Relaxed structures: Pm-3m TiRe(111) on P63/mmc Cr2AlC(0001)

3 cells of TiRe(111) on 7 of Cr2AlC(0001), with [11-2] along [5-4-10]; the film is strained by −1.5% and −1.5% in the plane and +1.8% along its normal. The learned potential PET-MAD placed the film on the substrate, for up to three pairs of terminations. DFT then relaxed up to 6 Å on each side of the interface, with the rest of the substrate held and the rest of the film rigid, and the same atoms of each slab alone.

The interface (14 Al, 14 C, 28 Cr, 21 Re and 21 Ti atoms), relaxed in r2SCAN+rVV10:
98
Lattice="-1.4121 7.3376 0 -5.6485 -4.8917 0 0 0 38.4" pbc="T T F"
Al -5.653 -3.255 7.182
Al -4.241 -0.809 7.182
Al -1.417 -0.809 7.182
Al -5.653 1.637 7.182
Al -2.829 1.637 7.182
Al -4.241 4.082 7.182
Al -1.417 4.082 7.182
Cr -5.649 -1.628 9.358
Cr -2.824 -1.628 9.358
Cr -4.237 0.818 9.358
Cr -1.412 0.818 9.358
Cr -5.649 3.264 9.358
Cr -2.824 3.264 9.358
Cr -1.412 5.71 9.358
C -4.236 -2.442 10.415
C -5.649 0.004 10.415
C -2.824 0.004 10.415
C 0 0.004 10.415
C -4.236 2.45 10.415
C -1.412 2.45 10.415
C -2.824 4.895 10.415
Cr -5.647 -3.259 11.497
Cr -4.235 -0.813 11.497
Cr -1.411 -0.813 11.497
Cr -5.647 1.633 11.497
Cr -2.823 1.633 11.497
Cr -4.235 4.079 11.497
Cr -1.411 4.079 11.497
Al -5.647 -1.647 13.57
Al -2.821 -1.639 13.575
Al -4.247 0.823 13.575
Al -1.402 0.829 13.576
Al -5.647 3.265 13.582
Al -2.841 3.276 13.571
Al -1.392 5.72 13.571
Cr -4.243 -0.837 15.634
Cr -1.388 -0.807 15.632
Cr -2.84 1.652 15.633
Cr -1.41 4.079 15.641
Cr -5.611 -3.285 15.715
Cr -5.644 1.677 15.714
Cr -4.277 4.06 15.715
C -2.823 0.002 16.625
C -5.644 0.014 16.686
C -1.403 2.44 16.686
C -2.835 4.891 16.686
C -4.239 -2.443 16.817
C -7.058 2.445 16.815
C -4.234 2.451 16.817
Cr -5.674 -1.605 17.785
Cr -2.787 -1.578 17.776
Cr -4.211 0.761 17.775
Cr -1.472 0.822 17.774
Cr -2.791 3.274 17.783
Cr -1.416 5.676 17.784
Cr -5.648 3.264 17.985
Re -5.496 0.804 19.759
Re -0.795 1.913 19.757
Re -3.592 4.623 19.758
Ti -4.486 -1.587 20.303
Ti -3.364 2.235 20.302
Ti -2.035 6.689 20.299
Re -1.409 4.076 21.058
Re -5.646 3.26 21.159
Re -2.826 0 21.293
Ti -5.166 0.816 22.319
Ti -0.943 1.62 22.317
Ti -3.771 4.899 22.317
Re -4.711 -1.636 23.115
Re -3.295 2.451 23.116
Re -1.874 6.519 23.114
Ti -5.648 3.26 24.046
Ti -1.413 4.076 24.03
Ti -2.823 -0.002 24.062
Re -5.178 0.814 24.961
Re -0.942 1.63 24.961
Re -3.766 4.891 24.961
Ti -4.707 -1.631 25.871
Ti -3.295 2.445 25.871
Ti -1.883 6.521 25.871
Re -2.825 -0.001 26.76
Re -5.649 3.261 26.76
Re -1.412 4.076 26.76
Ti -5.177 0.816 27.658
Ti -0.941 1.631 27.658
Ti -3.765 4.892 27.658
Re -4.707 -1.63 28.611
Re -3.295 2.447 28.611
Re -1.883 6.523 28.611
Ti -2.821 0.002 29.488
Ti -5.646 3.263 29.488
Ti -1.409 4.079 29.488
Re -5.175 0.812 30.303
Re -0.939 1.628 30.303
Re -3.763 4.889 30.303
Ti -4.705 -1.634 31.216
Ti -3.292 2.443 31.216
Ti -1.88 6.519 31.216

The strained slab of Pm-3m TiRe(111) alone (21 Re and 21 Ti atoms), relaxed in r2SCAN+rVV10:
42
Lattice="-1.4121 7.3376 0 -5.6485 -4.8917 0 0 0 25.6" pbc="T T F"
Re -5.232 1.068 7.196
Re -0.689 1.534 7.197
Re -3.967 4.698 7.197
Ti -4.739 -1.476 7.844
Ti -3.143 2.376 7.849
Ti -2.015 6.401 7.845
Re -5.658 3.251 8.352
Re -2.822 -0.01 8.663
Re -1.413 4.058 8.656
Ti -5.186 0.823 9.652
Ti -0.926 1.613 9.659
Ti -3.784 4.865 9.652
Re -4.712 -1.632 10.519
Re -3.286 2.429 10.521
Re -1.894 6.503 10.519
Ti -5.65 3.249 11.424
Ti -2.829 -0.013 11.451
Ti -1.416 4.065 11.451
Re -5.181 0.803 12.35
Re -0.945 1.619 12.35
Re -3.769 4.88 12.35
Ti -4.71 -1.643 13.26
Ti -3.298 2.434 13.26
Ti -1.886 6.51 13.26
Re -2.828 -0.012 14.149
Re -5.652 3.249 14.149
Re -1.415 4.065 14.149
Ti -5.18 0.805 15.047
Ti -0.944 1.62 15.047
Ti -3.768 4.881 15.047
Re -4.71 -1.641 16
Re -3.298 2.436 16
Re -1.886 6.512 16
Ti -2.824 -0.009 16.877
Ti -5.649 3.252 16.877
Ti -1.412 4.067 16.877
Re -5.178 0.801 17.692
Re -0.942 1.616 17.692
Re -3.766 4.878 17.692
Ti -4.708 -1.645 18.605
Ti -3.295 2.431 18.605
Ti -1.883 6.508 18.605

The interface (14 Al, 14 C, 28 Cr, 21 Re and 21 Ti atoms), relaxed in r2SCAN+rVV10:
98
Lattice="-1.4121 7.3376 0 -5.6485 -4.8917 0 0 0 38.4" pbc="T T F"
Cr -5.646 -3.261 7.119
Cr -4.234 -0.815 7.119
Cr -1.41 -0.815 7.119
Cr -5.646 1.631 7.119
Cr -2.822 1.631 7.119
Cr -4.234 4.077 7.119
Cr -1.41 4.077 7.119
C -5.647 -4.89 8.13
C -4.235 -2.445 8.13
C -5.647 0.001 8.13
C -2.823 0.001 8.13
C -4.235 2.447 8.13
C -1.411 2.447 8.13
C -2.823 4.893 8.13
Cr -5.645 -1.629 9.225
Cr -2.82 -1.629 9.225
Cr -4.232 0.816 9.225
Cr -1.408 0.816 9.225
Cr -5.645 3.262 9.225
Cr -2.82 3.262 9.225
Cr -1.408 5.708 9.225
Al -5.649 -3.261 11.324
Al -4.236 -0.815 11.324
Al -1.412 -0.815 11.324
Al -5.649 1.631 11.324
Al -2.824 1.631 11.324
Al -4.236 4.076 11.324
Al -1.412 4.076 11.324
Cr -5.649 -1.63 13.413
Cr -2.822 -1.638 13.398
Cr -4.24 0.818 13.398
Cr -1.404 0.819 13.399
Cr -5.646 3.26 13.42
Cr -2.82 3.263 13.413
Cr -1.409 5.704 13.413
C -2.823 -0.002 14.443
C -4.236 -2.455 14.484
C -5.647 0.002 14.482
C -7.052 2.447 14.485
C -4.241 2.449 14.484
C -1.407 2.444 14.483
C -2.825 4.888 14.483
Cr -5.661 -3.259 15.548
Cr -4.218 -0.822 15.518
Cr -1.415 -0.8 15.518
Cr -5.643 1.613 15.548
Cr -2.836 1.616 15.517
Cr -4.224 4.085 15.547
Cr -1.411 4.074 15.557
Al -5.665 -1.672 17.582
Al -2.741 -1.652 17.574
Al -4.292 0.752 17.573
Al -1.434 0.893 17.573
Al -2.847 3.295 17.583
Al -1.367 5.709 17.582
Al -5.644 3.259 18.309
Re -4.18 -1.178 19.617
Re -1.128 -0.593 19.616
Re -3.158 1.759 19.616
Ti -5.499 0.903 20.268
Ti -0.698 1.86 20.271
Ti -3.679 4.563 20.271
Re -5.645 3.257 21.21
Re -1.408 4.072 21.276
Re -2.822 -0.004 21.367
Ti -4.737 -1.662 22.266
Ti -3.303 2.483 22.264
Ti -1.839 6.505 22.264
Re -5.155 0.807 23.106
Re -0.954 1.613 23.106
Re -3.77 4.907 23.105
Ti -5.645 3.257 24.043
Ti -1.409 4.073 24.043
Ti -2.82 -0.005 24.101
Re -4.703 -1.635 24.959
Re -3.291 2.441 24.959
Re -1.879 6.518 24.959
Ti -5.174 0.811 25.869
Ti -0.938 1.626 25.869
Ti -3.762 4.887 25.869
Re -2.821 -0.005 26.758
Re -5.645 3.257 26.758
Re -1.409 4.072 26.758
Ti -4.705 -1.636 27.655
Ti -3.293 2.441 27.655
Ti -1.881 6.517 27.655
Re -5.176 0.81 28.609
Re -0.939 1.626 28.609
Re -3.764 4.887 28.609
Ti -2.824 -0.007 29.486
Ti -5.648 3.254 29.486
Ti -1.412 4.069 29.486
Re -4.702 -1.638 30.301
Re -3.289 2.438 30.301
Re -1.877 6.515 30.301
Ti -5.172 0.808 31.213
Ti -0.936 1.623 31.213
Ti -3.76 4.884 31.213

The interface (14 Al, 14 C, 28 Cr, 21 Re and 21 Ti atoms), relaxed in r2SCAN+rVV10:
98
Lattice="-1.4121 7.3376 0 -5.6485 -4.8917 0 0 0 38.4" pbc="T T F"
Al -5.653 -3.255 7.315
Al -4.241 -0.809 7.315
Al -1.417 -0.809 7.315
Al -5.653 1.637 7.315
Al -2.829 1.637 7.315
Al -4.241 4.082 7.315
Al -1.417 4.082 7.315
Cr -5.649 -1.628 9.491
Cr -2.824 -1.628 9.491
Cr -4.237 0.818 9.491
Cr -1.412 0.818 9.491
Cr -5.649 3.264 9.491
Cr -2.824 3.264 9.491
Cr -1.412 5.71 9.491
C -4.236 -2.442 10.548
C -5.649 0.004 10.548
C -2.824 0.004 10.548
C 0 0.004 10.548
C -4.236 2.45 10.548
C -1.412 2.45 10.548
C -2.824 4.895 10.548
Cr -5.647 -3.259 11.63
Cr -4.235 -0.813 11.63
Cr -1.411 -0.813 11.63
Cr -5.647 1.633 11.63
Cr -2.823 1.633 11.63
Cr -4.235 4.079 11.63
Cr -1.411 4.079 11.63
Al -5.639 -1.597 13.702
Al -2.83 -1.636 13.711
Al -4.235 0.819 13.71
Al -1.44 0.81 13.702
Al -5.624 3.244 13.702
Al -2.811 3.263 13.71
Al -1.415 5.723 13.711
Cr -5.647 -3.259 15.695
Cr -4.221 -0.772 15.828
Cr -1.447 -0.824 15.797
Cr -5.619 1.601 15.829
Cr -2.865 1.626 15.827
Cr -4.207 4.05 15.797
Cr -1.401 4.116 15.795
C -4.218 -2.459 16.774
C -0.02 -0.004 16.777
C -1.406 2.47 16.774
C -5.633 0.003 16.95
C -2.831 0.013 16.949
C -2.822 4.893 16.901
C -4.24 2.436 16.951
Cr -5.608 -1.707 17.857
Cr -2.873 -1.685 17.928
Cr -1.365 0.891 17.857
Cr -2.749 3.246 17.93
Cr -5.734 3.27 17.859
Cr -1.431 5.78 17.93
Cr -4.233 0.818 18.101
Ti -6.356 -0.712 19.86
Ti -1.849 -0.272 19.858
Ti -4.484 3.41 19.86
Re -3.868 -1.596 20.388
Re -6.491 1.698 20.39
Re -2.328 2.322 20.388
Ti -5.641 -3.268 21.34
Ti -4.228 0.808 21.413
Ti -2.815 4.887 21.566
Re -6.128 -0.829 22.381
Re -1.858 -0.019 22.381
Re -4.694 3.274 22.38
Ti -3.781 -1.63 23.27
Ti -6.559 1.642 23.27
Ti -2.338 2.412 23.269
Re -5.638 -3.269 24.164
Re -4.227 0.807 24.167
Re -2.814 4.883 24.202
Ti -6.109 -0.823 25.088
Ti -1.872 -0.008 25.088
Ti -4.696 3.254 25.088
Re -3.755 -1.638 25.998
Re -6.579 1.623 25.998
Re -2.343 2.438 25.998
Ti -5.64 -3.27 26.899
Ti -4.228 0.806 26.899
Ti -2.816 4.883 26.899
Re -6.111 -0.826 27.818
Re -1.875 -0.011 27.818
Re -4.699 3.25 27.818
Ti -3.757 -1.641 28.677
Ti -6.582 1.62 28.677
Ti -2.345 2.435 28.677
Re -5.637 -3.268 29.772
Re -4.225 0.808 29.772
Re -2.813 4.885 29.772
Ti -6.109 -0.827 30.478
Ti -1.872 -0.012 30.478
Ti -4.697 3.25 30.478
Re -3.757 -1.645 31.132
Re -6.581 1.616 31.132
Re -2.345 2.431 31.132

The strained slab of Pm-3m TiRe(111) alone (21 Re and 21 Ti atoms), relaxed in r2SCAN+rVV10:
42
Lattice="-1.4121 7.3376 0 -5.6485 -4.8917 0 0 0 25.6" pbc="T T F"
Ti -6.102 -0.832 7.15
Ti -4.697 3.233 7.15
Ti -1.878 -0.016 7.15
Re -3.755 -1.65 7.977
Re -6.58 1.61 7.977
Re -2.344 2.426 7.977
Ti -5.64 -3.28 8.799
Ti -4.228 0.796 8.801
Ti -2.816 4.872 8.8
Re -6.11 -0.835 9.719
Re -1.874 -0.019 9.72
Re -4.699 3.242 9.719
Ti -3.757 -1.65 10.631
Ti -6.581 1.611 10.631
Ti -2.344 2.426 10.631
Re -5.638 -3.282 11.533
Re -4.225 0.794 11.533
Re -2.813 4.871 11.532
Ti -6.111 -0.835 12.451
Ti -1.874 -0.02 12.451
Ti -4.698 3.241 12.451
Re -3.757 -1.65 13.361
Re -6.581 1.611 13.361
Re -2.345 2.426 13.361
Ti -5.642 -3.282 14.263
Ti -4.229 0.794 14.263
Ti -2.817 4.87 14.263
Re -6.113 -0.838 15.181
Re -1.877 -0.023 15.181
Re -4.701 3.238 15.181
Ti -3.759 -1.654 16.041
Ti -6.583 1.607 16.041
Ti -2.347 2.423 16.041
Re -5.639 -3.281 17.135
Re -4.227 0.796 17.135
Re -2.815 4.872 17.135
Ti -6.111 -0.839 17.841
Ti -1.874 -0.024 17.841
Ti -4.699 3.237 17.841
Re -3.759 -1.658 18.495
Re -6.583 1.603 18.495
Re -2.347 2.419 18.495
